Relaxed surfaces of Sb4GeTe7 (P-3m1)

Miller indices refer to the conventional cell with roughly a = 4.3 Å, c = 24.0 Å. A slab's termination, or an adsorbate's site, needn't be the most stable one. Unless it was free, the lattice is the bulk crystal's, which may come from another functional.

A (0001) slab (1 Ge, 4 Sb and 7 Te atoms), relaxed in r2SCAN+D4 with the first 6 atoms held:
12
Lattice="4.2738 0 0 -2.1369 3.7012 0 0 0 35.4365" pbc="T T F"
Sb 2.137 1.234 12.809
Te 0 2.467 14.509
Te 0 0 17.547
Sb 2.137 1.234 19.242
Te 0 2.467 21.247
Ge 0 0 22.922
Te 2.137 1.234 7.155
Sb 0 2.467 8.845
Te 0 0 10.834
Te 2.137 1.234 24.591
Sb 0 2.467 26.605
Te 0 0 28.286

A (10-13) slab (8 Ge, 32 Sb and 56 Te atoms), relaxed in r2SCAN+D4 with the first 34 atoms held:
96
Lattice="8.5477 0 0 2.1369 26.6207 0 0 0 27.7356" pbc="T T F"
Te 2.137 18.648 11.626
Te 6.411 18.648 11.626
Sb 2.137 13.313 11.892
Sb 6.411 13.313 11.892
Te 4.274 10.995 12.186
Te 8.548 10.995 12.186
Sb 2.137 8.677 12.479
Sb 6.411 8.677 12.479
Te 2.137 3.341 12.746
Te 6.411 3.341 12.746
Te 4.274 6.616 12.892
Te 8.548 6.616 12.892
Sb 4.274 1.286 13.16
Sb 8.548 1.286 13.16
Te 4.274 25.57 13.445
Te 8.548 25.57 13.445
Ge 2.137 23.533 13.868
Ge 6.411 23.533 13.868
Te 4.274 21.496 14.29
Te 8.548 21.496 14.29
Sb 2.137 19.159 14.575
Sb 6.411 19.159 14.575
Te 2.137 13.829 14.844
Te 6.411 13.829 14.844
Te 4.274 17.104 14.99
Te 8.548 17.104 14.99
Sb 4.274 11.769 15.256
Sb 8.548 11.769 15.256
Te 2.137 9.451 15.55
Te 6.411 9.451 15.55
Sb 4.274 7.133 15.843
Sb 8.548 7.133 15.843
Te 4.274 1.797 16.11
Te 8.548 1.797 16.11
Ge 2.137 26.477 7.367
Te 4.222 24.717 7.579
Te 8.6 24.715 7.58
Sb 6.412 22.098 8.142
Sb 2.138 22.581 8.054
Te 2.136 17.06 8.151
Te 6.41 17.088 8.209
Te 4.243 20.258 8.35
Te 8.58 20.259 8.35
Sb 4.278 15.226 8.687
Sb 8.543 15.227 8.687
Te 2.138 12.645 8.842
Te 6.411 12.644 8.844
Sb 4.273 10.565 9.325
Sb 8.549 10.56 9.325
Te 4.275 5.121 9.483
Te 8.549 5.109 9.473
Te 2.138 8.325 9.666
Te 6.414 8.326 9.665
Sb 2.145 3.242 9.856
Sb 6.411 3.242 9.855
Te 8.548 0.586 10.041
Te 4.274 0.592 10.075
Ge 4.349 25.349 10.32
Ge 8.478 25.349 10.321
Te 2.136 23.02 10.919
Te 6.411 23.045 10.866
Sb 4.231 20.714 11.288
Sb 8.588 20.715 11.288
Te 4.268 15.402 11.577
Te 8.549 15.402 11.577
Te 2.143 5.043 16.159
Te 6.409 5.043 16.159
Sb 4.317 26.352 16.447
Sb 8.508 26.351 16.447
Te 6.411 24.046 16.816
Te 2.137 24.021 16.869
Ge 4.199 21.717 17.415
Ge 8.617 21.717 17.414
Te 2.136 19.853 17.661
Te 6.411 19.86 17.695
Sb 4.266 17.203 17.88
Sb 8.548 17.204 17.88
Te 4.272 12.12 18.07
Te 8.544 12.12 18.071
Te 2.136 15.324 18.253
Te 6.41 15.336 18.262
Sb 2.138 9.88 18.411
Sb 6.409 9.885 18.41
Te 4.273 7.8 18.893
Te 8.548 7.802 18.892
Sb 2.133 5.219 19.048
Sb 6.415 5.219 19.048
Te 2.168 0.188 19.386
Te 6.378 0.187 19.385
Te 8.548 3.357 19.526
Te 4.275 3.385 19.585
Sb 2.136 24.968 19.593
Sb 6.409 24.485 19.682
Te 4.326 22.349 20.157
Te 8.495 22.351 20.156
Ge 6.411 20.589 20.369

A (21-33) slab (8 Ge, 32 Sb and 56 Te atoms), relaxed in r2SCAN+D4 with the first 36 atoms held:
96
Lattice="11.3075 0 0 0.8077 24.5557 0 0 0 25.3666" pbc="T T F"
Sb 4.846 20.053 10.646
Te 9.692 15.231 10.757
Te 7.269 18.304 10.816
Sb 0.808 13.476 10.925
Te 3.231 11.441 11.046
Sb 5.654 9.406 11.166
Te 10.5 4.578 11.275
Te 8.077 7.651 11.335
Sb 1.615 2.829 11.445
Te 4.038 0.774 11.562
Ge 7.269 23.599 11.735
Te 9.692 21.869 11.908
Sb 0.808 19.814 12.025
Te 5.654 14.992 12.135
Te 3.231 18.065 12.195
Sb 8.077 13.237 12.304
Te 10.5 11.202 12.424
Sb 1.615 9.167 12.544
Te 6.461 4.339 12.653
Te 4.038 7.412 12.713
Sb 8.884 2.59 12.823
Te 11.307 0.535 12.94
Ge 3.231 23.36 13.113
Te 5.654 21.63 13.286
Sb 8.077 19.575 13.403
Te 1.615 14.753 13.513
Te 10.5 17.826 13.573
Sb 4.038 12.998 13.682
Te 6.461 10.963 13.802
Sb 8.884 8.928 13.923
Te 2.423 4.1 14.032
Te 11.307 7.173 14.092
Sb 4.846 2.351 14.202
Te 7.269 0.296 14.318
Ge 10.5 23.121 14.492
Te 1.615 21.391 14.665
Te 11.173 5.371 7.189
Te 4.89 1.565 7.468
Sb 2.119 3.696 7.494
Te 10.439 22.567 7.698
Ge 7.897 24.414 7.891
Te 6.356 15.822 8.037
Sb 1.781 20.403 8.099
Te 4.147 18.874 8.151
Te 11.372 12.07 8.336
Sb 8.671 14.123 8.314
Te 7.207 5.19 8.515
Te 0.874 1.406 8.612
Te 4.979 8.394 8.633
Sb 9.549 3.64 8.712
Sb 2.571 9.951 8.667
Ge 4.139 24.498 8.978
Te 6.52 22.448 9.203
Te 7.305 11.889 9.34
Te 11.31 18.601 9.424
Sb 8.964 20.616 9.375
Sb 4.716 14.11 9.527
Te 2.292 15.519 9.458
Sb 9.791 10.227 9.776
Sb 5.678 3.197 9.922
Te 3.172 4.867 9.895
Te 0.882 8.064 9.99
Ge 11.124 23.7 9.993
Te 8.052 1.039 10.201
Te 2.333 22.016 10.395
Te 8.789 14.548 14.78
Te 6.463 17.566 14.948
Sb 3.94 19.235 14.903
Sb 11.215 13.058 15.088
Te 2.402 10.806 15.26
Te 9.612 3.753 15.408
Sb 0.653 1.715 15.475
Te 7.297 6.904 15.486
Sb 4.8 8.6 15.526
Te 3.947 24.496 15.606
Ge 6.33 22.456 15.879
Sb 11.405 18.759 16.144
Te 4.769 14.115 16.295
Te 2.45 17.215 16.309
Te 8.8 21.008 16.252
Sb 7.123 11.914 16.477
Sb 7.869 1.868 16.677
Te 5.521 3.429 16.737
Sb 0.916 8.084 16.702
Te 3.308 6.597 16.911
Te 9.647 10.269 16.858
Te 11.217 24.237 16.895
Ge 2.563 22.562 16.972
Sb 7.521 18.728 17.344
Te 4.751 20.844 17.374
Sb 2.992 12.323 17.599
Te 0.648 13.98 17.627
Te 9.76 17.02 17.648
Sb 8.316 8.032 17.92
Te 5.586 10.118 17.988
Te 10.634 6.365 18.219

A (11-25) slab (12 Ge, 48 Sb and 84 Te atoms), relaxed in r2SCAN+D4 with the first 50 atoms held:
144
Lattice="14.805 0 0 3.7012 26.4486 0 0 0 26.0087" pbc="T T F"
Te 7.402 9.34 11.05
Te 14.805 9.34 11.05
Te 9.87 20.6 11.35
Te 17.272 20.6 11.35
Te 1.234 5.106 11.516
Te 8.636 5.106 11.516
Sb 6.169 26.362 11.559
Sb 13.571 26.362 11.559
Te 3.701 16.353 11.811
Te 11.104 16.353 11.811
Sb 4.935 11.155 11.851
Sb 12.337 11.155 11.851
Ge 7.402 22.132 12.027
Ge 14.805 22.132 12.027
Te 7.402 1.463 12.243
Te 14.805 1.463 12.243
Sb 6.169 6.661 12.203
Sb 13.571 6.661 12.203
Te 2.467 12.71 12.538
Te 9.87 12.71 12.538
Sb 8.636 17.903 12.495
Sb 16.039 17.903 12.495
Te 4.935 23.665 12.704
Te 12.337 23.665 12.704
Te 3.701 8.476 13.004
Te 11.104 8.476 13.004
Te 6.169 19.737 13.305
Te 13.571 19.737 13.305
Te 4.935 4.242 13.471
Te 12.337 4.242 13.471
Sb 9.87 25.498 13.514
Sb 17.272 25.498 13.514
Sb 8.636 10.292 13.806
Sb 16.039 10.292 13.806
Te 7.402 15.489 13.765
Te 14.805 15.489 13.765
Ge 3.701 21.269 13.982
Ge 11.104 21.269 13.982
Te 3.701 0.6 14.198
Te 11.104 0.6 14.198
Sb 2.467 5.798 14.158
Sb 9.87 5.798 14.158
Sb 4.935 17.04 14.45
Sb 12.337 17.04 14.45
Te 6.169 11.847 14.493
Te 13.571 11.847 14.493
Te 8.636 22.801 14.658
Te 16.039 22.801 14.658
Te 7.402 7.613 14.959
Te 14.805 7.613 14.959
Te 14.897 11.248 7.15
Te 9.974 22.317 7.524
Te 17.371 22.324 7.518
Te 1.424 7.103 7.608
Te 8.783 6.942 7.687
Te 3.95 18.195 7.909
Te 11.358 18.205 7.898
Sb 9.758 1.616 7.969
Sb 2.313 1.715 7.964
Sb 12.336 12.961 8.155
Te 7.423 3.098 8.318
Sb 14.021 8.833 8.277
Sb 4.833 13.102 8.33
Ge 7.691 23.639 8.293
Ge 15.093 23.641 8.301
Te 14.771 3.177 8.365
Sb 6.511 8.274 8.493
Sb 9.13 19.801 8.636
Sb 16.532 19.803 8.634
Te 2.435 14.48 8.671
Te 9.841 14.527 8.689
Te 12.307 25.575 8.721
Te 4.934 25.654 8.694
Te 11.144 10.549 8.959
Te 3.827 10.552 8.973
Te 6.283 21.545 9.425
Te 13.682 21.548 9.425
Te 5.021 5.994 9.541
Te 12.422 5.993 9.615
Sb 6.285 0.824 9.655
Sb 13.671 0.869 9.666
Sb 16.092 12.082 9.768
Sb 8.763 12.292 9.883
Te 7.491 17.15 9.908
Te 14.896 17.17 9.901
Ge 3.831 22.861 10.092
Ge 11.237 22.879 10.093
Sb 2.441 7.428 10.191
Sb 10.004 7.347 10.281
Te 3.663 2.402 10.396
Te 11.047 2.387 10.405
Sb 5.089 18.578 10.463
Sb 12.484 18.579 10.455
Te 13.578 13.601 10.658
Te 6.131 13.664 10.839
Te 8.614 24.514 10.767
Te 16.017 24.517 10.776
Te 8.673 3.288 15.17
Te 9.892 18.887 15.242
Te 17.294 18.884 15.233
Te 1.227 3.352 15.35
Sb 13.417 24.823 15.546
Te 3.758 14.566 15.604
Te 11.142 14.55 15.613
Sb 6.022 24.823 15.553
Sb 4.801 9.606 15.728
Sb 12.364 9.525 15.818
Ge 7.269 20.523 15.916
Ge 14.675 20.54 15.917
Sb 6.042 4.661 16.126
Te 18.415 26.231 16.108
Te 11.015 26.251 16.101
Sb 13.518 4.871 16.241
Sb 15.939 16.083 16.343
Te 2.383 10.96 16.394
Sb 8.52 16.129 16.354
Te 9.784 10.959 16.468
Te 4.824 21.853 16.583
Te 12.223 21.857 16.583
Te 3.661 6.404 17.05
Te 10.978 6.4 17.036
Te 4.964 2.425 17.32
Te 12.37 2.473 17.338
Te 13.572 17.748 17.315
Te 6.199 17.827 17.288
Sb 9.377 23.6 17.372
Sb 16.78 23.598 17.375
Sb 8.294 8.679 17.516
Te 14.839 13.776 17.644
Sb 9.972 3.851 17.679
Sb 15.589 8.12 17.732
Te 7.382 13.855 17.691
Ge 3.413 19.76 17.707
Ge 10.815 19.762 17.716
Sb 2.469 3.992 17.854
Sb 12.492 15.238 18.045
Sb 5.047 15.336 18.04
Te 7.149 25.196 18.111
Te 14.557 25.207 18.099
Te 6.022 10.01 18.322
Te 13.381 9.849 18.401
Te 8.532 21.084 18.485
Te 15.94 21.077 18.491
Te 14.713 5.705 18.858

A (21-33) slab (8 Ge, 32 Sb and 56 Te atoms), relaxed in r2SCAN+D4 with the first 36 atoms held:
96
Lattice="11.3075 0 0 0.8077 24.5557 0 0 0 25.19" pbc="T T F"
Te 7.269 6.934 10.585
Sb 0.808 2.111 10.695
Te 3.231 0.057 10.812
Ge 6.461 22.882 10.985
Te 8.884 21.152 11.158
Sb 11.307 19.097 11.275
Te 4.846 14.275 11.385
Te 2.423 17.347 11.445
Sb 7.269 12.519 11.554
Te 9.692 10.485 11.674
Sb 0.808 8.45 11.795
Te 5.654 3.622 11.904
Te 3.231 6.695 11.963
Sb 8.077 1.872 12.073
Te 11.307 24.373 12.19
Ge 2.423 22.643 12.363
Te 4.846 20.913 12.537
Sb 7.269 18.858 12.653
Te 0.808 14.035 12.763
Te 9.692 17.108 12.823
Sb 3.231 12.28 12.932
Te 5.654 10.246 13.053
Sb 8.077 8.211 13.173
Te 1.615 3.383 13.282
Te 10.5 6.456 13.342
Sb 4.038 1.633 13.452
Te 7.269 24.134 13.569
Ge 9.692 22.404 13.742
Te 0.808 20.674 13.915
Sb 3.231 18.619 14.032
Te 8.077 13.796 14.142
Te 5.654 16.869 14.202
Sb 10.5 12.041 14.311
Te 1.615 10.006 14.431
Sb 4.038 7.972 14.551
Te 8.884 3.144 14.66
Te 5.523 15.084 7.24
Te 3.289 18.328 7.304
Sb 0.991 19.803 7.367
Te 10.557 11.323 7.504
Sb 7.834 13.396 7.543
Te 6.321 4.464 7.809
Te 4.123 7.491 7.831
Sb 1.786 9.166 7.869
Te 0.053 0.569 8.106
Sb 8.592 2.813 8.11
Ge 3.022 23.504 8.474
Te 6.486 11.177 8.626
Te 1.54 14.85 8.578
Te 5.723 21.748 8.565
Te 10.601 17.972 8.662
Sb 3.927 13.375 8.762
Sb 7.954 19.91 8.756
Sb 9.002 9.522 9.006
Te 7.379 0.485 9.163
Te 2.315 4.145 9.232
Te 11.368 7.345 9.181
Sb 4.708 2.704 9.334
Ge 10.535 23.548 9.585
Te 1.668 21.434 9.778
Sb 4.06 19.417 9.925
Sb 11.381 12.828 9.965
Te 8.852 14.534 9.965
Te 6.547 17.715 9.986
Te 2.424 10.684 10.224
Sb 4.878 8.422 10.354
Te 9.685 3.9 10.53
Te 6.487 6.168 14.668
Sb 11.265 1.629 14.882
Te 3.227 23.972 14.98
Te 8.005 20.199 15.429
Te 3.967 13.354 15.541
Te 1.781 16.579 15.539
Sb 10.749 18.144 15.537
Ge 5.461 22.039 15.49
Sb 6.343 11.221 15.699
Sb 11.448 7.33 15.941
Te 4.769 2.768 16.046
Te 2.564 5.916 16.006
Te 8.843 9.519 16.068
Sb 7.07 0.58 16.218
Te 10.387 23.42 16.245
Ge 1.649 21.472 16.49
Sb 6.826 17.906 16.644
Te 3.974 20.094 16.711
Sb 2.267 11.484 16.84
Te 11.189 13.055 16.838
Te 9.076 16.265 16.898
Sb 7.49 7.28 17.117
Te 4.795 9.356 17.14
Sb 3.023 0.949 17.343
Te 0.7 2.609 17.395
Te 9.815 5.606 17.425
Ge 9.2 21.401 17.688
Te 6.378 23.318 17.755
Te 11.419 19.812 17.971

A (31-40) slab (11 Ge, 44 Sb and 77 Te atoms), relaxed in r2SCAN+D4:
132
Lattice="15.4095 0 0 0 24.1944 0 0 0 28.6516" pbc="T T F"
Te 15.246 5.759 7.302
Te 2.219 15.797 7.797
Sb 1.99 4.062 7.965
Te 11.123 5.847 8.284
Te 4.747 1.85 8.49
Sb 4.389 14.118 8.492
Te 13.511 16.001 8.792
Sb 13.432 4.313 8.887
Te 7.121 11.98 9.026
Te 7.079 5.561 9.155
Ge 6.881 0.258 9.342
Te 0.616 2 9.343
Sb 0.378 14.444 9.448
Te 9.45 15.677 9.596
Te 9.562 22.683 9.825
Sb 9.449 4.2 9.876
Te 2.947 12.157 9.941
Ge 2.99 0.477 10.065
Te 2.874 5.56 10.235
Sb 9.585 9.999 10.163
Sb 11.843 14.391 10.42
Te 11.885 1.783 10.607
Sb 5.363 3.851 10.711
Te 5.28 15.685 10.732
Te 5.37 22.615 10.744
Te 12.008 8.525 10.766
Sb 5.427 10.46 10.767
Sb 12.095 20.487 10.825
Sb 7.78 13.959 11.161
Te 14.243 12.067 11.312
Te 14.405 18.926 11.288
Te 14.139 5.506 11.392
Te 7.627 1.809 11.538
Sb 7.888 20.974 11.543
Ge 14.322 24.1 11.495
Te 7.739 8.445 11.727
Sb 1.065 3.769 11.849
Ge 10.109 0.132 11.858
Te 1.128 15.749 11.884
Te 1.144 22.574 11.981
Te 10.062 11.966 12.138
Sb 1.212 9.997 12.205
Te 10.188 18.889 12.21
Te 10.058 5.5 12.405
Sb 3.52 13.982 12.401
Te 3.502 1.691 12.492
Te 3.508 8.483 12.757
Sb 3.68 20.446 12.805
Ge 5.838 0.062 12.924
Te 12.416 15.824 12.891
Te 12.504 22.471 12.88
Sb 12.28 3.533 12.971
Sb 12.541 10.163 12.971
Te 5.911 12.003 13.103
Te 5.957 18.913 13.247
Te 5.816 5.44 13.278
Sb 14.704 13.974 13.507
Te 14.825 1.73 13.631
Sb 14.975 20.507 13.562
Te 8.207 15.684 13.747
Sb 8.138 3.912 13.944
Te 14.841 8.478 13.867
Te 8.338 22.481 13.888
Sb 8.427 9.953 14.093
Ge 1.778 0 14.326
Te 1.678 5.393 14.308
Te 1.778 12.097 14.326
Te 1.878 18.801 14.344
Sb 10.538 14.241 14.558
Sb 10.827 20.283 14.707
Te 10.627 1.714 14.764
Te 4.125 15.716 14.785
Te 10.759 8.51 14.905
Te 4.141 22.465 15.021
Sb 3.99 3.688 15.09
Sb 4.262 10.22 15.145
Te 13.008 5.282 15.404
Te 13.15 18.754 15.374
Te 13.055 12.192 15.549
Sb 6.425 14.031 15.681
Sb 6.685 20.661 15.68
Ge 13.127 24.132 15.728
Te 6.461 1.723 15.771
Sb 15.286 3.749 15.846
Te 6.55 8.37 15.761
Te 0.048 15.711 15.895
Te 8.908 18.694 16.247
Te 0.054 22.503 16.16
Sb 0.036 10.213 16.25
Te 8.778 5.306 16.441
Sb 2.344 14.197 16.447
Te 8.904 12.229 16.513
Te 2.412 1.62 16.671
Te 2.428 8.445 16.767
Sb 2.491 20.425 16.803
Ge 8.857 24.062 16.794
Te 11.227 15.749 16.924
Sb 11.078 3.22 17.109
Te 11.339 22.386 17.113
Ge 4.643 0.094 17.156
Te 4.722 12.127 17.34
Te 4.827 18.689 17.26
Te 4.561 5.268 17.364
Sb 11.186 10.235 17.491
Sb 6.871 3.707 17.827
Te 13.596 1.579 17.908
Te 13.685 8.51 17.92
Sb 13.538 13.735 17.885
Te 6.958 15.669 17.886
Sb 13.603 20.343 17.941
Te 7.08 22.411 18.045
Sb 7.123 9.804 18.231
Te 0.682 18.634 18.416
Sb 9.381 14.195 18.488
Ge 0.566 23.718 18.586
Te 0.61 12.037 18.711
Te 9.403 1.511 18.826
Sb 9.516 19.995 18.776
Te 9.515 8.517 19.056
Sb 3.178 9.75 19.204
Te 2.94 22.195 19.308
Ge 12.085 23.936 19.309
Te 11.887 18.634 19.497
Te 11.844 12.214 19.625
Sb 5.534 19.881 19.765
Te 5.454 8.193 19.859
Sb 14.577 10.076 20.16
Te 14.218 22.345 20.161
Te 7.843 18.347 20.367
Sb 1.566 20.132 20.686
Te 1.337 8.398 20.855
Te 3.72 18.435 21.35

A (10-13) slab (4 Ge, 16 Sb and 28 Te atoms), relaxed in r2SCAN+D4 with the first 18 atoms held:
48
Lattice="4.2738 0 0 2.1369 26.6207 0 0 0 27.8814" pbc="T T F"
Ge 2.137 23.533 11.626
Te 4.274 21.496 12.049
Sb 2.137 19.159 12.334
Te 2.137 13.829 12.602
Te 4.274 17.104 12.748
Sb 4.274 11.769 13.014
Te 2.137 9.451 13.308
Sb 4.274 7.133 13.602
Te 4.274 1.797 13.868
Te 2.137 5.073 14.014
Sb 4.274 26.363 14.282
Te 2.137 24.026 14.567
Ge 4.274 21.989 14.99
Te 2.137 19.952 15.413
Sb 4.274 17.616 15.698
Te 4.274 12.285 15.966
Te 2.137 15.561 16.112
Sb 2.137 10.225 16.378
Te 4.271 5.134 7.254
Sb 2.134 3.29 7.7
Te 4.273 0.591 7.879
Ge 4.274 25.432 8.418
Te 2.137 23.077 8.862
Sb 4.275 20.918 9.207
Te 4.273 15.513 9.267
Te 2.139 18.754 9.498
Sb 2.137 13.652 9.718
Te 4.273 11.072 9.961
Sb 2.137 9.007 10.46
Te 2.133 3.427 10.579
Te 4.277 6.747 10.824
Sb 4.273 1.354 10.856
Te 4.272 25.601 11.183
Te 4.274 7.852 16.813
Te 2.134 0.165 17.1
Sb 2.137 5.474 17.142
Te 4.276 3.398 17.375
Sb 2.136 24.617 17.41
Te 4.273 22.471 17.753
Ge 2.135 20.124 18.19
Te 4.273 18.364 18.726
Sb 2.135 15.711 18.984
Te 2.136 10.552 19.21
Te 4.272 13.84 19.383
Sb 4.273 8.331 19.612
Te 2.137 6.184 20.093
Sb 4.276 3.533 20.261
Te 2.139 1.684 20.711

A (10-14) slab (4 Ge, 16 Sb and 28 Te atoms), relaxed in r2SCAN+D4 with the first 24 atoms held:
48
Lattice="4.2738 0 0 0 28.3647 0 0 0 24.4548" pbc="T T F"
Te 2.137 2.653 10.297
Sb 0 0.563 10.465
Te 0 14.749 10.467
Te 2.137 26.574 10.471
Te 0 10.319 10.649
Sb 2.137 12.655 10.632
Ge 0 24.501 10.649
Sb 2.137 7.982 10.665
Te 0 5.888 10.83
Sb 0 20.074 10.833
Te 2.137 22.428 10.827
Te 2.137 17.985 11.001
Te 0 0.721 13.454
Te 2.137 12.818 13.624
Te 0 24.642 13.628
Sb 2.137 26.996 13.622
Sb 0 6.05 13.823
Te 2.137 8.387 13.806
Sb 0 10.723 13.789
Ge 2.137 22.569 13.806
Te 2.137 3.956 13.987
Sb 2.137 18.142 13.99
Te 0 20.496 13.984
Te 0 16.053 14.158
Te 0 4.75 7.259
Te 0 0.175 7.365
Sb 2.137 2.843 7.428
Te 2.137 16.818 7.362
Te 2.137 12.328 7.521
Sb 0 14.915 7.584
Ge 2.137 26.734 7.692
Te 2.137 7.945 7.835
Sb 0 10.211 7.759
Sb 2.137 22.175 7.941
Te 0 24.354 7.851
Te 0 19.991 7.968
Sb 0 24.895 16.514
Te 2.137 27.079 16.487
Te 0 10.761 16.62
Te 2.137 22.716 16.603
Sb 2.137 8.494 16.696
Ge 0 20.336 16.763
Sb 2.137 3.791 16.871
Te 0 6.378 16.934
Sb 0 15.862 17.027
Te 0 1.887 17.092
Te 2.137 18.53 17.09
Te 2.137 13.956 17.196

A (21-30) slab (8 Ge, 32 Sb and 56 Te atoms), relaxed in r2SCAN+D4 with the first 40 atoms held:
96
Lattice="11.3075 0 0 0 24.1944 0 0 0 26.8704" pbc="T T F"
Ge 10.5 0 11.337
Te 10.5 5.375 11.337
Te 10.5 12.097 11.337
Te 10.5 18.82 11.337
Sb 1.615 3.68 11.803
Sb 1.615 10.113 11.803
Te 1.615 15.782 11.803
Te 1.615 22.519 11.803
Te 4.038 1.675 12.269
Te 4.038 8.412 12.269
Sb 4.038 14.082 12.269
Sb 4.038 20.515 12.269
Ge 6.461 0 12.736
Te 6.461 5.375 12.736
Te 6.461 12.097 12.736
Te 6.461 18.82 12.736
Sb 8.884 3.68 13.202
Sb 8.884 10.113 13.202
Te 8.884 15.782 13.202
Te 8.884 22.519 13.202
Te 0 1.675 13.668
Te 0 8.412 13.668
Sb 0 14.082 13.668
Sb 0 20.515 13.668
Ge 2.423 0 14.135
Te 2.423 5.375 14.135
Te 2.423 12.097 14.135
Te 2.423 18.82 14.135
Sb 4.846 3.68 14.601
Sb 4.846 10.113 14.601
Te 4.846 15.782 14.601
Te 4.846 22.519 14.601
Te 7.269 1.675 15.067
Te 7.269 8.412 15.067
Sb 7.269 14.082 15.067
Sb 7.269 20.515 15.067
Ge 9.692 0 15.534
Te 9.692 5.375 15.534
Te 9.692 12.097 15.534
Te 9.692 18.82 15.534
Te 11.208 5.431 7.174
Te 2.286 15.906 7.621
Sb 2.155 3.85 7.783
Te 4.953 1.757 8.111
Sb 4.597 14.309 8.184
Te 7.223 5.479 8.52
Te 7.292 12.23 8.49
Ge 7.201 0.13 8.858
Te 9.584 15.869 8.907
Sb 9.58 4.003 8.978
Te 9.769 22.671 9.169
Te 0.896 1.787 9.271
Sb 9.884 10.212 9.255
Sb 0.686 14.46 9.39
Te 0.947 8.642 9.51
Te 3.266 12.281 9.619
Sb 0.952 20.483 9.804
Ge 3.388 0.412 9.854
Te 3.206 5.421 9.943
Te 3.322 18.968 10.004
Sb 5.71 3.762 10.25
Sb 5.771 10.66 10.311
Te 5.621 15.85 10.377
Te 5.749 22.623 10.42
Sb 8.082 14.162 10.615
Te 8.152 8.585 10.838
Te 8.096 1.723 10.945
Sb 8.197 20.874 10.91
Te 0.788 22.472 15.925
Sb 0.687 3.321 15.96
Te 0.732 15.61 16.032
Sb 0.802 10.032 16.255
Te 3.135 1.572 16.45
Te 3.263 8.344 16.493
Sb 3.113 13.534 16.56
Sb 3.175 20.432 16.621
Te 5.562 5.227 16.866
Te 5.678 18.773 16.928
Ge 5.497 23.782 17.017
Sb 7.932 3.712 17.067
Te 5.618 11.913 17.251
Te 7.937 15.552 17.36
Sb 8.199 9.734 17.481
Sb 10.308 13.983 17.615
Te 7.988 22.408 17.6
Te 10.423 1.523 17.702
Sb 10.611 20.191 17.893
Te 10.608 8.325 17.963
Ge 1.684 24.064 18.012
Te 1.593 11.965 18.381
Te 1.661 18.716 18.35
Sb 4.287 9.886 18.687
Te 3.931 22.437 18.759
Sb 6.73 20.344 19.087
Te 6.599 8.288 19.249
Te 8.983 18.763 19.697

A (21-31) slab (8 Ge, 32 Sb and 56 Te atoms), relaxed in r2SCAN+D4 with the first 42 atoms held:
96
Lattice="11.3075 0 0 4.0384 24.2348 0 0 0 26.5593" pbc="T T F"
Te 8.077 8.183 11.04
Te 5.654 15.567 11
Ge 14.538 23.993 11.02
Te 10.5 5.123 11.33
Sb 8.077 13.843 11.367
Te 5.654 22.293 11.388
Sb 1.615 3.405 11.698
Te 10.5 11.835 11.718
Sb 8.077 20.265 11.738
Te 4.038 1.376 12.047
Sb 12.923 9.827 12.069
Te 10.5 18.546 12.106
Te 4.038 8.102 12.436
Te 12.923 15.486 12.396
Ge 10.5 23.912 12.416
Te 6.461 5.043 12.726
Sb 4.038 13.762 12.763
Te 12.923 22.213 12.785
Sb 8.884 3.324 13.094
Te 6.461 11.754 13.114
Sb 4.038 20.184 13.135
Te 11.307 1.295 13.444
Sb 8.884 9.746 13.465
Te 6.461 18.465 13.503
Te 11.307 8.022 13.833
Te 8.884 15.406 13.793
Ge 6.461 23.831 13.813
Te 2.423 4.962 14.123
Sb 11.307 13.681 14.16
Te 8.884 22.132 14.182
Sb 4.846 3.243 14.491
Te 2.423 11.673 14.511
Sb 11.307 20.103 14.531
Te 7.269 1.215 14.841
Sb 4.846 9.665 14.862
Te 13.731 18.385 14.899
Te 7.269 7.941 15.229
Te 4.846 15.325 15.189
Ge 13.731 23.75 15.209
Te 9.692 4.881 15.52
Sb 7.269 13.6 15.557
Te 4.846 22.051 15.578
Te 11.204 5.42 7.179
Sb 2.151 3.808 7.691
Te 4.937 1.705 7.901
Te 13.627 15.793 8.227
Ge 7.184 0.059 8.539
Te 7.221 5.384 8.517
Sb 4.646 14.152 8.721
Te 13.803 22.62 8.745
Sb 9.58 3.886 8.9
Te 7.334 12.118 8.962
Te 0.89 1.662 9.06
Sb 5.054 20.461 9.215
Te 7.397 18.913 9.335
Ge 3.376 0.259 9.566
Sb 9.795 9.971 9.59
Te 12.223 8.468 9.716
Te 9.565 15.691 9.67
Te 3.207 5.245 9.938
Sb 11.99 14.29 9.914
Te 3.276 12.054 10.015
Te 9.795 22.494 10.005
Sb 5.705 3.578 10.158
Sb 12.251 20.754 10.363
Sb 5.767 10.439 10.602
Te 8.095 1.5 10.728
Te 3.309 18.752 10.689
Sb 0.691 2.806 15.832
Te 9.745 11.615 15.96
Sb 7.213 19.948 16.092
Te 3.143 1.049 16.206
Te 9.729 18.296 16.306
Sb 12.123 9.483 16.51
Te 12.063 15.071 16.601
Te 3.275 7.795 16.651
Ge 9.548 23.256 16.667
Te 5.563 4.653 16.841
Sb 7.935 3.135 16.955
Sb 3.119 12.952 17.023
Te 12.041 21.886 17.185
Sb 3.346 19.628 17.342
Te 10.424 0.927 17.468
Te 5.629 11.308 17.607
Sb 8.206 9.11 17.713
Te 5.692 18.117 17.713
Ge 5.734 23.523 17.722
Te 7.942 14.922 17.951
Te 10.613 7.675 18.112
Sb 10.336 13.393 18.131
Te 7.984 21.816 18.336
Sb 10.77 19.743 18.543
Te 12.91 11.283 18.753
Sb 4.295 9.203 18.931
Te 13.023 18.113 19.067
Te 6.607 7.574 19.402
